Relaxed structures: Na5AgTe3

In Na5AgTe3, every Na atom was replaced by Li, Rb or In. Each began in the structure of Na5AgTe3, and the atoms and the lattice relaxed within its symmetry.

Na5AgTe3 (P-62m), unstable to distortion according to a learned potential, relaxed in r2SCAN (our DFT code):
{"group": "P-62m", "cell": {"a": 8.665, "c": 4.561}, "sites": [["Ag", "1a", 0, 0, 0], ["Na", "2c", "1/3", "2/3", 0], ["Na", "3g", 0, 0.2584, 0.5], ["Te", "3f", 0, 0.6854, 0]]}

Li5AgTe3 (P-62m), unstable to distortion according to a learned potential, relaxed in PBEsol (GPAW):
{"group": "P-62m", "cell": {"a": 7.885, "c": 4.148}, "sites": [["Ag", "1a", 0, 0, 0], ["Li", "2c", "1/3", "2/3", 0], ["Li", "3g", 0, 0.2685, 0.5], ["Te", "3f", 0, 0.6633, 0]]}

Rb5AgTe3 (P-62m), unstable to distortion according to a learned potential, relaxed in r2SCAN (our DFT code):
{"group": "P-62m", "cell": {"a": 9.816, "c": 5.308}, "sites": [["Ag", "1a", 0, 0, 0], ["Rb", "2c", "1/3", "2/3", 0], ["Rb", "3g", 0, 0.2583, 0.5], ["Te", "3f", 0, 0.715, 0]]}

In5AgTe3 (P-62m), unstable to distortion according to a learned potential, relaxed in PBEsol (GPAW):
{"group": "P-62m", "cell": {"a": 9.07, "c": 3.457}, "sites": [["Ag", "1a", 0, 0, 0], ["In", "2c", "1/3", "2/3", 0], ["In", "3g", 0, 0.3276, 0.5], ["Te", "3f", 0, 0.7004, 0]]}

In5AgTe3 (P-62m), held on the lattice of Na5AgTe3, relaxed in r2SCAN (our DFT code):
{"group": "P-62m", "cell": {"a": 8.665, "c": 4.562}, "sites": [["Ag", "1a", 0, 0, 0], ["In", "2c", "1/3", "2/3", 0], ["In", "3g", 0, 0.3161, 0.5], ["Te", "3f", 0, 0.6899, 0]]}

In5AgTe3 (P-62m), held on the lattice of Na5AgTe3, relaxed in PBEsol (GPAW):
{"group": "P-62m", "cell": {"a": 8.614, "c": 4.517}, "sites": [["Ag", "1a", 0, 0, 0], ["In", "2c", "1/3", "2/3", 0], ["In", "3g", 0, 0.3153, 0.5], ["Te", "3f", 0, 0.6898, 0]]}
